Relaxed structures from a DFT study of interstitial Cl in ScAl7N8 (Cm)

They can include metastable forms and reference structures, such as a clean host or a free molecule. Learned potentials proposed many of the starting structures, and made any amorphous part.

A periodic cell (Al28ClN32Sc4, charge -1), relaxed in r2SCAN:
65
Lattice="-5.0116 6.3218 5.4805 5.0116 6.3218 -5.4805 -5.0257 6.3218 -5.484" pbc="T T T"
Al 0.036 11.075 -8.282
N -0.428 9.456 -7.552
Al 2.365 9.49 -7.463
Al -2.319 9.47 -7.311
Al -2.417 12.598 -7.272
N -0.508 12.621 -7.286
Cl -4.091 8.629 -5.906
Sc -0.049 9.517 -5.491
N 2.131 9.469 -5.498
Sc -4.979 12.525 -5.49
N -2.885 12.595 -5.452
Al -4.97 15.792 -5.468
Sc -4.976 6.409 -5.426
N -2.056 9.603 -5.414
N -3.017 15.786 -5.449
Al -2.249 7.908 -4.562
N -5.548 14.253 -4.576
N -0.323 7.729 -4.454
N -5.765 10.959 -4.472
Al -2.2 11.137 -4.487
Al -2.438 14.187 -4.548
N -5.596 17.295 -4.548
Al 2.248 7.766 -4.443
N -0.292 11.279 -4.403
N -5.965 7.854 -4.338
N -3.114 4.795 -2.802
Al -5.025 7.901 -2.755
N -3.066 7.919 -2.806
Al -4.972 11.006 -2.788
N -3.041 11.04 -2.768
Al -4.953 14.173 -2.811
N -3.085 14.16 -2.773
Al 0.003 4.724 -2.743
N 1.961 4.702 -2.703
Al 0.043 7.86 -2.652
N 1.898 7.851 -2.577
Al 0.091 11.108 -2.635
N -0.808 3.211 -1.998
Al -2.503 6.327 -1.886
N -0.63 6.29 -1.925
N -5.606 9.469 -1.932
Al -2.428 9.477 -1.867
N -5.502 12.61 -1.873
N -0.615 12.659 -1.877
Al -7.491 9.457 -1.811
N -0.52 9.483 -1.83
Al -7.399 12.635 -1.835
Al -2.495 12.621 -1.833
Al -0.96 3.086 0.025
Al -4.914 6.384 0.018
N -3.009 6.37 -0.046
Sc -4.969 9.464 -0.001
N -2.905 9.461 -0.036
N -3.081 12.543 -0.022
N -7.808 12.618 -0.003
Al -4.98 12.57 -0.021
Al -2.397 7.908 0.891
Al -2.443 11.019 0.925
Al -7.431 11.059 0.918
Al -2.639 4.818 0.995
N -5.575 7.824 0.993
N -5.562 11.116 0.968
N -2.981 7.877 2.685
N -3.043 4.736 2.841
Al -4.982 7.921 2.781

A periodic cell (Al28ClN32Sc4, charge +1), relaxed in r2SCAN:
65
Lattice="-5.0116 6.3218 5.4805 5.0116 6.3218 -5.4805 -5.0257 6.3218 -5.484" pbc="T T T"
Al 0.2 11.14 -8.319
N 0.133 9.481 -7.473
Al -2.467 12.596 -7.368
N -0.527 12.593 -7.357
Al -2.523 15.804 -7.363
Cl -1.445 9.481 -6.789
Al 0.014 6.366 -5.512
N 2.364 9.481 -5.497
N -2.953 12.609 -5.546
Al 0.015 12.596 -5.513
Al -5.015 15.803 -5.469
N -3.064 15.803 -5.513
N -3.323 9.48 -5.431
Sc 0.306 9.482 -5.292
Al -2.456 14.19 -4.656
Al -2.516 7.917 -4.573
Al -2.517 11.044 -4.573
N -0.593 7.842 -4.504
Al 2.594 7.837 -4.53
N -5.607 7.911 -4.472
N -5.607 11.05 -4.472
N -0.594 11.122 -4.505
N -5.618 14.316 -4.489
N -5.618 17.29 -4.489
Al -0.117 4.892 -2.872
N -2.928 4.781 -2.819
N 1.773 4.797 -2.813
N 1.929 7.886 -2.756
Al -4.812 14.144 -2.838
N -2.928 14.181 -2.82
Al -4.985 7.91 -2.738
N -3.089 7.926 -2.747
Al 0.021 7.897 -2.74
N -3.09 11.034 -2.747
Al -4.985 11.054 -2.738
Al 0.021 11.063 -2.741
N -5.654 9.482 -1.974
N -0.652 12.588 -1.951
Al -2.433 3.159 -1.911
N -0.441 3.158 -1.923
Al 1.511 3.161 -1.904
Al -2.501 6.366 -1.866
N -0.651 6.372 -1.949
Al -2.438 9.48 -1.853
Al -2.503 12.595 -1.866
Al -7.481 12.69 -1.888
N -5.54 12.692 -1.876
N -0.523 9.481 -1.836
Sc -4.999 9.481 -0.054
N -7.965 12.673 -0.066
N -3.045 6.315 -0.027
Sc 0.01 6.333 -0.039
N -2.933 9.482 -0.033
N -3.046 12.647 -0.027
Sc 0.009 12.628 -0.041
Al -0.258 3.158 0.1
Al -7.467 11.093 0.824
N -5.619 7.781 0.851
Al -2.489 7.921 0.924
Al -2.488 11.043 0.925
N -5.618 11.181 0.852
Al -2.418 4.804 0.951
Al -5.13 7.746 2.607
N -3.083 4.756 2.724
N -3.24 7.846 2.666

A periodic cell (Al28ClN32Sc4, charge +3), relaxed in r2SCAN:
65
Lattice="-5.0116 6.3218 5.4805 5.0116 6.3218 -5.4805 -5.0257 6.3218 -5.484" pbc="T T T"
Al 0.084 11.125 -8.237
N -0.718 9.685 -7.441
Al -2.392 12.686 -7.377
Al -2.572 9.669 -7.28
N -0.483 12.688 -7.34
Sc 0.018 9.48 -5.555
Sc -4.981 6.371 -5.47
Al -4.903 9.484 -5.492
N -2.992 9.525 -5.46
N 2.109 9.528 -5.497
Sc -4.98 12.697 -5.465
N -2.894 12.665 -5.548
Al -4.929 15.866 -5.49
N -2.964 15.859 -5.526
N 2.141 6.346 -5.422
Al 0.258 6.402 -5.15
Al -2.282 14.25 -4.904
Al -2.403 7.924 -4.555
N -5.567 10.959 -4.602
Al -2.391 11.118 -4.582
N -5.649 14.405 -4.589
N -5.525 8.043 -4.506
Al 2.653 7.997 -4.53
N -0.526 11.168 -4.547
N -5.514 17.331 -4.514
N -0.529 7.885 -4.415
Al -4.905 10.824 -2.907
N -3.01 4.799 -2.755
N 1.948 4.841 -2.773
N 1.99 7.936 -2.75
N -3.029 7.955 -2.758
N -3.036 11.062 -2.756
Al 0.062 11.071 -2.8
Cl -3.143 14.279 -2.762
Al -5.807 14.422 -2.796
Al 0.08 4.835 -2.738
Al -4.925 7.917 -2.747
Al 0.089 7.953 -2.682
N -5.732 12.441 -2.365
N -5.608 9.456 -1.959
N -0.505 12.681 -1.979
N -0.426 3.2 -1.859
Al -2.446 6.4 -1.881
N -0.569 6.371 -1.913
Al -7.478 9.521 -1.905
Al -2.374 9.48 -1.864
Al -7.726 12.643 -1.89
N -0.476 9.545 -1.827
Al -2.255 3.492 -1.695
Al -2.325 12.41 -1.71
N -5.323 13.2 -1.4
N -2.914 9.562 -0.061
N -7.914 12.689 -0.057
Al -4.921 6.322 -0.036
N -2.993 6.338 -0.038
Sc -4.955 9.575 -0.046
Al -2.495 7.956 0.769
Al -2.423 4.775 0.914
N -5.492 7.852 0.928
Al -7.414 11.133 0.904
Al -2.355 11.041 0.967
N -5.541 11.215 0.989
N -3.056 4.76 2.696
Al -4.918 7.949 2.689
N -2.914 7.98 2.708

A periodic cell (Al28ClN32Sc4, charge +3, atomic moments summing to 1.4 μB), relaxed in r2SCAN:
65
Lattice="-5.0116 6.3218 5.4805 5.0116 6.3218 -5.4805 -5.0257 6.3218 -5.484" pbc="T T T"
Al 0.067 11.128 -8.234
N -0.731 9.671 -7.423
Al -2.411 12.677 -7.386
Al -2.596 9.637 -7.282
N -0.505 12.691 -7.343
N -2.911 12.663 -5.56
Sc -5.012 6.36 -5.469
Al -4.932 9.483 -5.494
N -3.022 9.522 -5.461
Sc 0.005 9.482 -5.531
N 2.09 9.513 -5.506
Sc -4.991 12.683 -5.487
Al -4.948 15.863 -5.495
N -2.985 15.864 -5.536
N 2.105 6.339 -5.409
Al 0.216 6.427 -5.099
Al -2.29 14.251 -4.926
N -5.604 10.963 -4.615
Al -2.416 11.118 -4.59
N -0.558 11.176 -4.554
N -5.672 14.383 -4.61
Al -2.441 7.928 -4.549
N -5.55 8.041 -4.51
Al 2.631 7.987 -4.532
N -5.538 17.316 -4.504
N -0.57 7.909 -4.39
Al -4.917 10.864 -2.936
N -3.032 4.797 -2.753
N 1.931 4.821 -2.766
Al -4.952 7.927 -2.753
N -3.055 11.064 -2.763
Al 0.027 11.07 -2.805
Cl -3.128 14.291 -2.805
Al -5.758 14.457 -2.835
Al 0.062 4.823 -2.738
N 1.968 7.931 -2.75
N -3.059 7.955 -2.75
Al 0.065 7.964 -2.672
N -5.795 12.424 -2.237
N -5.632 9.491 -1.984
N -0.547 12.679 -1.981
N -0.439 3.188 -1.866
Al -2.468 6.399 -1.88
N -0.589 6.367 -1.926
Al -7.508 9.53 -1.92
Al -2.402 9.481 -1.861
Al -7.711 12.598 -1.879
N -0.507 9.548 -1.819
Al -2.27 3.482 -1.702
Al -2.368 12.417 -1.704
N -5.186 13.226 -1.398
Sc -4.979 9.597 -0.062
N -2.94 9.561 -0.058
Al -4.941 6.323 -0.04
N -3.019 6.332 -0.044
N -7.946 12.691 -0.048
Al -2.529 7.948 0.772
Al -2.459 4.768 0.906
N -5.497 7.862 0.912
Al -7.447 11.136 0.904
Al -2.381 11.036 0.97
N -5.574 11.222 0.993
N -3.111 4.745 2.676
Al -4.934 7.932 2.682
N -2.919 7.952 2.709

A periodic cell (Al28ClN32Sc4, charge +5), relaxed in r2SCAN:
65
Lattice="-5.0116 6.3218 5.4805 5.0116 6.3218 -5.4805 -5.0257 6.3218 -5.484" pbc="T T T"
N -0.797 11.075 -9.393
Al 0.254 11.188 -7.816
N -0.552 9.576 -7.446
Al -2.458 9.552 -7.338
Al -2.383 12.726 -7.307
N -0.445 12.775 -7.238
Al -4.692 15.514 -5.796
Al 0.056 6.445 -5.584
N 2.08 6.417 -5.52
Al -4.928 9.528 -5.48
Sc 0.014 9.526 -5.468
N 2.068 9.546 -5.505
N -2.976 9.559 -5.493
Sc -4.99 12.662 -5.485
N -2.927 12.708 -5.513
N -2.866 15.833 -5.518
Al -2.409 11.169 -4.587
Al -2.375 14.194 -4.552
N -5.527 14.43 -4.552
N -0.59 7.815 -4.549
N -5.568 8.029 -4.547
Al 2.557 8.063 -4.514
N -5.566 10.999 -4.541
N -0.532 11.222 -4.532
Al -2.377 8.208 -4.398
Al 0.098 7.881 -2.815
Al -4.927 7.973 -2.781
Al -4.907 11.08 -2.812
N -3.019 11.102 -2.783
Al 0.093 11.141 -2.789
Al -4.891 14.348 -2.785
N -3.017 14.322 -2.775
N -2.949 4.785 -2.711
N 1.963 4.825 -2.692
N -3.029 8.008 -2.703
N 1.989 7.951 -2.742
Al 0.058 4.801 -2.623
Al -7.315 12.711 -2.227
N -5.576 9.541 -2.04
N -0.439 9.498 -1.955
Al -7.415 9.559 -1.957
Al -2.514 12.706 -1.989
N -0.592 12.707 -1.971
N -0.557 6.386 -1.945
Al -2.363 9.586 -1.854
N -5.481 12.722 -1.916
Al -2.362 3.166 -1.79
N -0.467 3.196 -1.821
Al -2.407 6.436 -1.834
Sc -5.004 9.42 -0.133
N -2.944 6.411 -0.001
N -2.905 9.596 -0.026
Cl -8.113 12.61 -0.013
Sc -0.6 12.646 -0.022
Al -4.893 6.403 0.075
N -0.77 10.454 0.598
Al -2.411 4.778 0.867
Al -2.41 8.013 0.885
N -5.322 11.186 0.95
Al -3.178 11.159 0.947
N -5.532 7.867 1.003
Al -7.217 10.839 1.102
N -3.019 4.811 2.68
Al -4.91 7.957 2.739
N -2.996 7.986 2.697

A periodic cell (Al28ClN32Sc4, atomic moments summing to 0.8 μB), relaxed in r2SCAN:
65
Lattice="-5.0116 6.3218 5.4805 5.0116 6.3218 -5.4805 -5.0257 6.3218 -5.484" pbc="T T T"
Al 0.047 11.079 -8.287
N -0.436 9.46 -7.541
Al 2.385 9.479 -7.472
Al -2.312 9.471 -7.392
Al -2.419 12.6 -7.282
N -0.511 12.619 -7.299
Cl -3.983 8.8 -5.777
Sc -0.001 9.482 -5.509
N 2.122 9.472 -5.5
Sc -4.995 12.541 -5.486
N -2.899 12.591 -5.462
Al -4.974 15.798 -5.471
N -3.022 15.784 -5.459
Sc -4.957 6.42 -5.438
N -2.098 9.581 -5.411
Al -2.448 14.189 -4.56
N -5.565 14.267 -4.567
N -5.587 17.315 -4.555
N -0.324 7.731 -4.457
Al -2.219 7.83 -4.504
N -5.77 10.972 -4.468
Al -2.233 11.168 -4.466
Al 2.269 7.759 -4.448
N -5.937 7.873 -4.376
N -0.343 11.225 -4.435
N -3.101 4.781 -2.796
Al -5.025 7.903 -2.76
N -3.063 7.909 -2.791
Al -4.981 11.011 -2.781
N -3.046 11.038 -2.765
Al -4.953 14.171 -2.812
N -3.084 14.159 -2.778
Al 0.007 4.715 -2.738
N 1.965 4.705 -2.713
Al 0.054 7.857 -2.647
N 1.91 7.851 -2.593
Al 0.078 11.095 -2.646
N -0.774 3.177 -1.955
Al -2.506 6.316 -1.869
N -0.63 6.285 -1.926
N -5.61 9.469 -1.941
Al -2.43 9.471 -1.855
N -5.508 12.616 -1.866
N -0.603 12.664 -1.885
Al -7.495 9.461 -1.819
N -0.524 9.477 -1.832
Al -7.406 12.636 -1.833
Al -2.491 12.625 -1.831
Al -0.963 3.107 0.027
Al -4.933 6.366 0.006
N -3.028 6.361 -0.032
Sc -4.976 9.456 -0.009
N -2.911 9.463 -0.03
N -3.078 12.549 -0.025
N -7.816 12.626 0.003
Al -4.973 12.558 -0.021
Al -2.415 7.907 0.896
Al -7.436 11.05 0.915
Al -2.44 11.026 0.913
Al -2.625 4.827 1.003
N -5.585 7.806 0.982
N -5.567 11.108 0.974
N -3.005 7.885 2.705
N -3.06 4.743 2.832
Al -4.988 7.913 2.754

A periodic cell (Al28ClN32Sc4, charge +2, atomic moments summing to 0.7 μB), relaxed in r2SCAN:
65
Lattice="-5.0116 6.3218 5.4805 5.0116 6.3218 -5.4805 -5.0257 6.3218 -5.484" pbc="T T T"
Al 0.084 11.142 -8.249
N -0.715 9.695 -7.484
Al -2.395 12.674 -7.375
Al -2.563 9.626 -7.309
N -0.487 12.698 -7.34
Sc -0.004 9.422 -5.587
Sc -4.964 6.376 -5.508
Al -4.903 9.477 -5.489
N -2.987 9.506 -5.473
N 2.091 9.505 -5.504
N -2.902 12.656 -5.547
Al -4.93 15.883 -5.499
N -2.962 15.864 -5.53
N 2.125 6.336 -5.407
Sc -4.994 12.694 -5.423
Al 0.22 6.415 -5.134
Al -2.28 14.245 -4.918
N -5.587 10.934 -4.608
Al -2.392 11.102 -4.589
N -0.528 11.145 -4.575
N -5.65 14.437 -4.614
Al -2.402 7.912 -4.547
N -5.531 8.03 -4.512
Al 2.643 7.977 -4.53
N -5.509 17.355 -4.527
N -0.541 7.896 -4.349
Al -4.932 10.912 -2.893
N 1.947 4.828 -2.766
Al -4.934 7.933 -2.753
N -3.04 11.049 -2.767
Al 0.053 11.072 -2.818
Cl -3.124 14.282 -2.79
Al -5.683 14.396 -2.806
N -3.009 4.804 -2.749
Al 0.081 4.828 -2.722
N -3.038 7.948 -2.748
N 1.995 7.932 -2.736
Al 0.092 7.96 -2.649
N -5.716 12.512 -2.374
N -5.607 9.484 -1.972
N -0.556 12.673 -1.999
N -0.43 3.183 -1.86
Al -2.44 6.401 -1.866
N -0.561 6.365 -1.886
Al -7.48 9.534 -1.914
Al -2.383 9.48 -1.862
Al -7.574 12.61 -1.905
N -0.487 9.558 -1.821
Al -2.257 3.482 -1.695
Al -2.364 12.401 -1.701
N -5.272 13.32 -1.312
Sc -4.96 9.588 -0.051
N -2.922 9.569 -0.056
N -7.901 12.682 -0.063
Al -4.919 6.311 -0.039
N -2.993 6.338 -0.029
Al -2.494 7.965 0.797
Al -2.441 4.756 0.915
N -5.49 7.848 0.913
Al -7.419 11.137 0.906
Al -2.355 11.049 0.97
N -5.552 11.209 1.012
N -3.085 4.75 2.686
Al -4.912 7.924 2.683
N -2.943 7.961 2.708

A periodic cell (Al28ClN32Sc4, charge +4, atomic moments summing to 0.7 μB), relaxed in r2SCAN:
65
Lattice="-5.0116 6.3218 5.4805 5.0116 6.3218 -5.4805 -5.0257 6.3218 -5.484" pbc="T T T"
N -0.751 11.263 -9.459
Al 0.2 11.15 -7.855
N -0.564 9.544 -7.421
Al -2.452 9.537 -7.337
Al -2.375 12.715 -7.302
N -0.448 12.76 -7.23
Al -4.753 15.536 -5.74
Al 0.065 6.403 -5.551
Sc 4.427 6.423 -5.556
N 2.085 6.424 -5.522
Al -4.929 9.544 -5.472
Sc 0.025 9.51 -5.468
N 2.078 9.543 -5.504
N -2.979 9.554 -5.486
Sc -4.979 12.647 -5.499
N -2.914 12.699 -5.509
N -2.906 15.82 -5.512
Al -2.403 11.161 -4.585
Al -2.379 14.2 -4.558
N -0.585 7.804 -4.542
N -5.576 8.079 -4.513
Al 2.555 8.068 -4.496
N -5.572 11.006 -4.525
N -0.529 11.208 -4.537
N -5.529 14.373 -4.55
Al -2.369 8.207 -4.385
Al 0.091 7.869 -2.801
Al -4.936 7.973 -2.754
Al -4.916 11.07 -2.797
N -3.025 11.087 -2.782
Al 0.083 11.122 -2.788
Al -4.907 14.339 -2.79
N -3.027 14.316 -2.778
N -2.984 4.767 -2.702
Al 0.062 4.792 -2.671
N 1.966 4.814 -2.693
N 1.985 7.939 -2.731
N -3.034 7.999 -2.697
Al -7.308 12.7 -2.225
N -0.569 6.363 -1.954
N -5.588 9.541 -2.006
N -0.445 9.474 -1.954
Al -2.524 12.698 -2
N -0.606 12.707 -2.029
Al -7.434 9.548 -1.926
N -5.478 12.704 -1.894
Al -2.367 3.162 -1.796
N -0.465 3.19 -1.822
Al -2.423 6.412 -1.836
Al -2.361 9.575 -1.839
Sc -4.98 9.463 -0.099
N -2.953 6.399 0.002
N -2.894 9.583 -0.02
Cl -8.116 12.63 -0.022
Al -4.897 6.399 0.067
N -0.666 10.644 0.48
Al -2.415 4.776 0.873
Al -2.389 8.004 0.883
N -5.534 7.877 0.982
N -5.421 11.186 0.956
Al -2.928 11.151 0.953
Al -7.271 10.828 1.105
N -3.025 4.801 2.688
Al -4.912 7.957 2.714
N -2.999 7.971 2.696

A periodic cell (Al56ClN64Sc8, charge -1), relaxed in r2SCAN:
129
Lattice="-10.0372 -6.3218 -0.0035 10.0372 -6.3218 0.0035 0.0141 -6.3218 10.9645" pbc="T T T"
Sc -0.005 -12.636 0
Sc -5.022 -9.474 0.002
Al 0.027 -9.479 0.026
N 1.992 -9.479 0.031
Sc 5.017 -9.485 0.024
N -7.963 -6.32 -0.001
Al -4.978 -6.316 0.035
N -3.043 -6.321 0.013
Sc 0.016 -6.325 0.008
N 2.086 -6.311 0.013
Al 5.068 -6.313 0.038
N 7.009 -6.323 0.022
N -2.954 -3.156 0.006
Al 0.037 -3.148 0.039
N 1.994 -3.147 0.035
Al 2.558 -11.084 0.947
Al -2.484 -11.046 0.935
Al -7.462 -7.877 0.948
Al -2.485 -7.917 0.929
Al 2.562 -7.871 0.942
Al -2.442 -4.73 0.927
N -0.608 -10.962 0.973
N -0.611 -7.998 0.969
Al 7.568 -7.921 0.968
N -5.584 -7.801 0.997
N 4.442 -7.788 0.979
N -5.601 -4.843 0.998
N 4.455 -4.826 0.999
N -0.557 -4.652 0.963
Al 2.573 -4.749 0.952
N -0.584 -1.656 0.984
Al -0.024 -11.067 2.729
N 1.863 -11.086 2.723
Al -9.949 -7.907 2.723
N -8.055 -7.895 2.745
N -3.074 -7.893 2.748
Al -0.025 -7.892 2.723
N 1.855 -7.854 2.712
N -3.02 -4.752 2.702
Al 0.087 -4.73 2.72
Al -4.986 -11.08 2.763
N -3.073 -11.088 2.759
Al 5.05 -11.041 2.785
Al -4.986 -7.868 2.768
Al 5.017 -7.896 2.751
N 6.948 -7.922 2.791
N 1.987 -4.731 2.751
N -0.624 -9.48 3.533
Al 2.394 -9.463 3.496
N 4.209 -9.418 3.483
N -0.463 -3.16 3.455
Al 2.523 -12.633 3.642
Al -2.52 -9.484 3.641
N -5.638 -6.311 3.572
Al -2.424 -6.318 3.648
N -0.511 -6.309 3.648
Al 2.517 -6.317 3.64
N 4.404 -6.323 3.569
Al -2.443 -12.668 3.671
N -0.536 -12.655 3.656
Al -7.458 -9.475 3.671
N -5.525 -9.478 3.662
Al 7.704 -9.474 3.67
Cl 5.939 -10.369 5.041
Sc -0.054 -15.763 5.505
N 1.953 -12.664 5.464
N -2.903 -12.64 5.507
Al 0.052 -12.616 5.492
Sc 5.04 -12.568 5.534
N -7.916 -9.475 5.488
Al -4.993 -9.482 5.516
N -3.013 -9.491 5.498
Sc 0.013 -9.47 5.463
N 2.127 -9.48 5.476
Al 4.09 -9.541 5.52
N -2.841 -6.371 5.49
Sc 5.049 -6.386 5.503
Al 0.042 -6.327 5.497
N 1.979 -6.307 5.479
N 7.936 -9.347 5.558
Al 2.559 -14.238 6.428
Al -2.447 -11.063 6.429
Al -7.481 -11.035 6.418
Al 7.744 -11.047 6.416
Al -2.433 -7.905 6.428
Al -2.249 -14.139 6.48
Al 2.326 -11.176 6.541
N -0.541 -11.115 6.48
N -5.576 -11.004 6.461
N -5.578 -7.985 6.473
N 4.306 -7.993 6.506
N -0.531 -7.835 6.482
Al 2.443 -7.81 6.497
N -0.421 -4.896 6.519
N -0.382 -13.991 6.571
N 4.11 -11.085 6.654
N -3.068 -14.228 8.218
Al -4.967 -11.053 8.225
N -3.052 -11.045 8.242
Al 5.025 -11.039 8.24
N 6.956 -11.035 8.194
Al -4.973 -7.914 8.23
N -3.061 -7.91 8.238
Al 5.058 -7.941 8.212
Al 0.116 -14.172 8.288
N 2.015 -14.199 8.282
Al -9.939 -11.085 8.251
N -8.036 -11.074 8.263
Al -0.036 -11.072 8.287
N 1.837 -11.082 8.349
Al 0.006 -7.872 8.263
N 1.906 -7.874 8.292
N -5.599 -9.489 9.038
N 4.386 -9.474 9.046
N -0.631 -6.303 9.046
Al -2.42 -15.8 9.107
N -0.49 -15.797 9.142
Al 2.559 -15.802 9.144
N -5.511 -12.657 9.143
Al -2.518 -12.65 9.137
N -0.646 -12.643 9.072
Al 7.523 -12.624 9.115
Al 2.5 -9.481 9.145
Al -7.423 -12.639 9.158
Al 2.617 -12.631 9.172
N 4.529 -12.639 9.176
Al -2.447 -9.467 9.154
N -0.542 -9.46 9.17
N -2.943 -15.806 10.938

A periodic cell (Al56ClN64Sc8, charge +1), relaxed in r2SCAN:
129
Lattice="-10.0372 -6.3218 -0.0035 10.0372 -6.3218 0.0035 0.0141 -6.3218 10.9645" pbc="T T T"
Al 0.003 -9.483 0.017
N -3.033 -6.313 0.005
N 7.004 -6.33 0.008
Al 0.022 -3.161 0.045
N 1.98 -3.161 0.011
Al -2.474 -11.054 0.94
Al 2.486 -11.084 0.899
Al -7.447 -7.878 0.895
Al -2.474 -7.912 0.94
Al 2.487 -7.882 0.898
N 4.356 -7.79 0.913
N -5.681 -4.854 0.909
Al 2.59 -4.765 0.898
N -0.583 -10.978 0.984
N -0.583 -7.988 0.984
Al 7.532 -7.928 0.955
N -5.571 -7.805 0.957
N 4.467 -4.839 0.96
Al -2.505 -4.715 0.952
N -0.619 -4.634 1.026
N -0.619 -1.688 1.026
Al 4.908 -7.75 2.644
Al -5.129 -4.895 2.64
Al -4.983 -11.064 2.729
Al 0.02 -11.044 2.744
N 1.947 -11.049 2.746
N -7.992 -7.879 2.697
Al -4.983 -7.902 2.729
Al 0.021 -7.922 2.744
N 1.947 -7.916 2.745
Al -9.853 -7.826 2.674
N 6.784 -7.85 2.704
N -3.253 -4.795 2.702
Al 0.184 -4.817 2.677
N 2.045 -4.765 2.7
N -3.072 -11.086 2.75
N -3.072 -7.88 2.751
N -0.624 -9.483 3.543
N 0.084 -3.161 3.524
Al -2.458 -12.674 3.63
N -0.522 -12.674 3.643
Al 2.507 -12.647 3.649
Al -7.431 -9.483 3.625
N -5.512 -9.483 3.632
Al -2.517 -9.483 3.635
Al 2.562 -9.483 3.631
N 4.553 -9.483 3.625
Al 6.529 -9.483 3.615
N -5.672 -6.366 3.556
Al -2.457 -6.293 3.63
N -0.522 -6.292 3.643
Al 2.507 -6.319 3.649
N 4.365 -6.278 3.56
Cl 8.583 -9.481 4.231
N -2.92 -12.666 5.465
Al 0.003 -12.668 5.513
N 1.957 -12.67 5.489
Sc 5.049 -12.616 5.472
N -7.75 -9.483 5.496
Al -4.993 -9.482 5.488
N -3.019 -9.483 5.486
Sc -0.002 -9.482 5.472
N 2.1 -9.482 5.461
N -2.921 -6.299 5.465
Al 0.003 -6.297 5.513
N 1.957 -6.295 5.489
Sc 5.049 -6.349 5.472
Al 4.816 -9.482 5.637
N 6.714 -9.482 5.583
Sc -9.757 -9.483 5.707
Al -2.496 -14.234 6.434
Al 2.643 -14.205 6.435
Al -7.394 -11.082 6.431
Al -2.467 -11.078 6.413
Al 2.487 -11.083 6.436
Al 7.541 -11.052 6.437
Al -2.467 -7.887 6.413
Al 2.487 -7.881 6.436
N -0.599 -14.151 6.495
N -0.576 -11.158 6.46
N -5.531 -10.998 6.459
N 4.346 -11.02 6.507
N -5.531 -7.966 6.459
N 4.346 -7.944 6.507
N -0.577 -7.807 6.461
N -0.599 -4.813 6.495
N -3.099 -14.237 8.24
Al 0.026 -14.191 8.249
N 1.941 -14.213 8.214
N -8.097 -11.075 8.21
Al 0.011 -11.076 8.232
N 1.909 -11.079 8.241
Al 5.029 -11.054 8.238
N 6.938 -11.051 8.244
Al -4.963 -11.048 8.224
N -3.064 -11.048 8.232
Al -4.964 -7.917 8.224
N -3.065 -7.918 8.232
Al 0.011 -7.889 8.232
N 1.909 -7.886 8.241
Al 5.029 -7.911 8.238
Al 0.026 -4.774 8.249
N -0.639 -12.639 9.023
N -5.645 -9.483 9.001
N 4.375 -9.483 9.016
N -0.639 -6.326 9.023
Al -2.442 -15.805 9.131
N -0.524 -15.804 9.137
Al 2.507 -15.805 9.103
N 4.488 -12.651 9.135
Al -7.469 -12.645 9.126
N -5.549 -12.636 9.132
Al -2.517 -12.643 9.114
Al 2.568 -12.643 9.129
Al 7.52 -12.645 9.117
Al -2.44 -9.483 9.141
Al 2.49 -9.483 9.113
N -0.528 -9.482 9.161
Sc 4.987 -15.805 10.942
N -8.006 -12.657 10.934
N 2.032 -12.631 10.938
Sc 5.046 -9.483 10.937
N -2.925 -15.804 10.958
N 1.962 -15.805 10.952
Sc 9.999 -12.664 10.957
Al -4.968 -12.648 10.952
Sc -0.039 -12.623 10.954
Al 5.069 -12.639 10.955
N -2.974 -9.483 10.958
